Relaxed crystal structures

ZrVIr (Amm2), relaxed in r2SCAN:
{"group": "Amm2", "cell": {"a": 8.149, "b": 5.296, "c": 9.203}, "sites": [["Zr", "4c", 0.1942, 0, 0], ["Zr", "4c", 0.3168, 0, 0.3306], ["V", "4c", 0.2516, 0, 0.6655], ["V", "4d", 0, 0.246, 0.2546], ["Ir", "2a", 0, 0, 0.4992], ["Ir", "2b", 0.5, 0, 0.8362], ["Ir", "4e", 0.5, 0.2483, 0.0825]]}

KZr2Pt3As3 (P3m1), relaxed in r2SCAN:
{"group": "P3m1", "cell": {"a": 4.175, "c": 12.566}, "sites": [["K", "1a", 0, 0, 0], ["Zr", "1a", 0, 0, 0.3389], ["Zr", "1a", 0, 0, 0.6538], ["As", "1b", "1/3", "2/3", 0.187], ["Pt", "1c", "2/3", "1/3", 0.2341], ["As", "1c", "2/3", "1/3", 0.4809], ["Pt", "1b", "1/3", "2/3", 0.5109], ["Pt", "1c", "2/3", "1/3", 0.7694], ["As", "1b", "1/3", "2/3", 0.8064]]}

KZr2Ir2Pt2AlAs2 (R3m), relaxed in r2SCAN:
{"group": "R3m", "cell": {"a": 4.334, "c": 37.863}, "sites": [["K", "3a", 0, 0, 0.1667], ["Zr", "3a", 0, 0, 0.6224], ["Zr", "3a", 0, 0, 0.0632], ["Al", "3a", 0, 0, 0.3427], ["Ir", "3a", 0, 0, 0.99], ["Ir", "3a", 0, 0, 0.6966], ["Pt", "3a", 0, 0, 0.2496], ["Pt", "3a", 0, 0, 0.438], ["As", "3a", 0, 0, 0.9189], ["As", "3a", 0, 0, 0.7665]]}

KZr2Ir2Pt2AlAs2 (R-3m), relaxed in r2SCAN:
{"group": "R-3m", "cell": {"a": 4.328, "c": 36.373}, "sites": [["K", "3a", 0, 0, 0], ["Al", "3b", 0, 0, 0.5], ["Zr", "6c", 0, 0, 0.1107], ["Ir", "6c", 0, 0, 0.1876], ["As", "6c", 0, 0, 0.2607], ["Pt", "6c", 0, 0, 0.4012]]}

RbZr2Ir3Pt2Al2As2 (P-3m1), relaxed in r2SCAN:
{"group": "P-3m1", "cell": {"a": 4.307, "c": 14.213}, "sites": [["Rb", "1a", 0, 0, 0], ["Zr", "2c", 0, 0, 0.2987], ["Ir", "1b", 0, 0, 0.5], ["Ir", "2d", "1/3", "2/3", 0.3844], ["As", "2d", "1/3", "2/3", 0.1988], ["Pt", "2d", "1/3", "2/3", 0.8163], ["Al", "2d", "1/3", "2/3", 0.5655]]}

RbZr3Ir3Pt2AlAs3 (R3m), relaxed in r2SCAN:
{"group": "R3m", "cell": {"a": 4.351, "c": 47.899}, "sites": [["Rb", "3a", 0, 0, 0], ["As", "3a", 0, 0, 0.3845], ["Pt", "3a", 0, 0, 0.7351], ["Zr", "3a", 0, 0, 0.0867], ["As", "3a", 0, 0, 0.7915], ["Ir", "3a", 0, 0, 0.1416], ["Zr", "3a", 0, 0, 0.4954], ["Ir", "3a", 0, 0, 0.8557], ["Al", "3a", 0, 0, 0.2048], ["Ir", "3a", 0, 0, 0.5529], ["Zr", "3a", 0, 0, 0.9126], ["As", "3a", 0, 0, 0.6083], ["Pt", "3a", 0, 0, 0.2783]]}

RbZr2Ir3Pd2Al2As2 (P-3m1), relaxed in r2SCAN:
{"group": "P-3m1", "cell": {"a": 4.311, "c": 14.125}, "sites": [["Rb", "1a", 0, 0, 0], ["Zr", "2c", 0, 0, 0.2971], ["Ir", "1b", 0, 0, 0.5], ["Ir", "2d", "1/3", "2/3", 0.3842], ["As", "2d", "1/3", "2/3", 0.1994], ["Pd", "2d", "1/3", "2/3", 0.819], ["Al", "2d", "1/3", "2/3", 0.566]]}

KZr2Ir3Pd2Al2SbAs (P3m1), relaxed in r2SCAN:
{"group": "P3m1", "cell": {"a": 4.369, "c": 13.94}, "sites": [["K", "1a", 0, 0, 0], ["Pd", "1c", "2/3", "1/3", 0.1708], ["As", "1b", "1/3", "2/3", 0.1858], ["Zr", "1a", 0, 0, 0.2842], ["Ir", "1b", "1/3", "2/3", 0.3723], ["Al", "1c", "2/3", "1/3", 0.4209], ["Ir", "1a", 0, 0, 0.4875], ["Al", "1b", "1/3", "2/3", 0.5552], ["Ir", "1c", "2/3", "1/3", 0.6044], ["Zr", "1a", 0, 0, 0.6884], ["Pd", "1b", "1/3", "2/3", 0.8177], ["Sb", "1c", "2/3", "1/3", 0.8056]]}

KZr2RhIr3PdAl2SbAs (P3m1), relaxed in r2SCAN:
{"group": "P3m1", "cell": {"a": 4.365, "c": 13.967}, "sites": [["K", "1a", 0, 0, 0], ["Pd", "1c", "2/3", "1/3", 0.1691], ["As", "1b", "1/3", "2/3", 0.1863], ["Zr", "1a", 0, 0, 0.284], ["Ir", "1b", "1/3", "2/3", 0.3722], ["Al", "1c", "2/3", "1/3", 0.4223], ["Ir", "1a", 0, 0, 0.4885], ["Al", "1b", "1/3", "2/3", 0.5508], ["Ir", "1c", "2/3", "1/3", 0.6071], ["Zr", "1a", 0, 0, 0.6861], ["Rh", "1b", "1/3", "2/3", 0.7356], ["Sb", "1c", "2/3", "1/3", 0.822]]}

KZr2NiIr3PdAl2SbAs (P3m1), relaxed in r2SCAN:
{"group": "P3m1", "cell": {"a": 4.33, "c": 13.914}, "sites": [["K", "1a", 0, 0, 0], ["Pd", "1c", "2/3", "1/3", 0.1687], ["As", "1b", "1/3", "2/3", 0.1863], ["Zr", "1a", 0, 0, 0.2853], ["Ir", "1b", "1/3", "2/3", 0.3743], ["Al", "1c", "2/3", "1/3", 0.4241], ["Ir", "1a", 0, 0, 0.4914], ["Al", "1b", "1/3", "2/3", 0.5564], ["Ir", "1c", "2/3", "1/3", 0.6083], ["Zr", "1a", 0, 0, 0.6902], ["Ni", "1b", "1/3", "2/3", 0.7488], ["Sb", "1c", "2/3", "1/3", 0.8186]]}

RbZr2NiIr3PdAl2As2 (P3m1), relaxed in r2SCAN:
{"group": "P3m1", "cell": {"a": 4.275, "c": 14.106}, "sites": [["Rb", "1a", 0, 0, 0], ["Pd", "1c", "2/3", "1/3", 0.1817], ["As", "1b", "1/3", "2/3", 0.2021], ["Zr", "1a", 0, 0, 0.3007], ["Ir", "1b", "1/3", "2/3", 0.3881], ["Al", "1c", "2/3", "1/3", 0.4389], ["Ir", "1a", 0, 0, 0.505], ["Al", "1b", "1/3", "2/3", 0.572], ["Ir", "1c", "2/3", "1/3", 0.621], ["Zr", "1a", 0, 0, 0.7097], ["Ni", "1b", "1/3", "2/3", 0.8078], ["As", "1c", "2/3", "1/3", 0.8086]]}

KZr2NiIr3PdAl2SbAs (R3m), relaxed in r2SCAN:
{"group": "R3m", "cell": {"a": 4.329, "c": 41.896}, "sites": [["K", "3a", 0, 0, 0], ["Pd", "3a", 0, 0, 0.3897], ["As", "3a", 0, 0, 0.7286], ["Zr", "3a", 0, 0, 0.0949], ["Ir", "3a", 0, 0, 0.7911], ["Al", "3a", 0, 0, 0.4744], ["Ir", "3a", 0, 0, 0.1634], ["Al", "3a", 0, 0, 0.8515], ["Ir", "3a", 0, 0, 0.5356], ["Zr", "3a", 0, 0, 0.2295], ["Ni", "3a", 0, 0, 0.9142], ["Sb", "3a", 0, 0, 0.6057]]}

RbZr2Ir3Pd2Al2As2 (P63/mmc), relaxed in r2SCAN:
{"group": "P6_3/mmc", "cell": {"a": 4.311, "c": 28.272}, "sites": [["Rb", "2b", 0, 0, 0.25], ["Ir", "2a", 0, 0, 0], ["Zr", "4e", 0, 0, 0.1015], ["Al", "4f", "1/3", "2/3", 0.033], ["Pd", "4f", "1/3", "2/3", 0.1592], ["Ir", "4f", "1/3", "2/3", 0.5578], ["As", "4f", "1/3", "2/3", 0.6503]]}
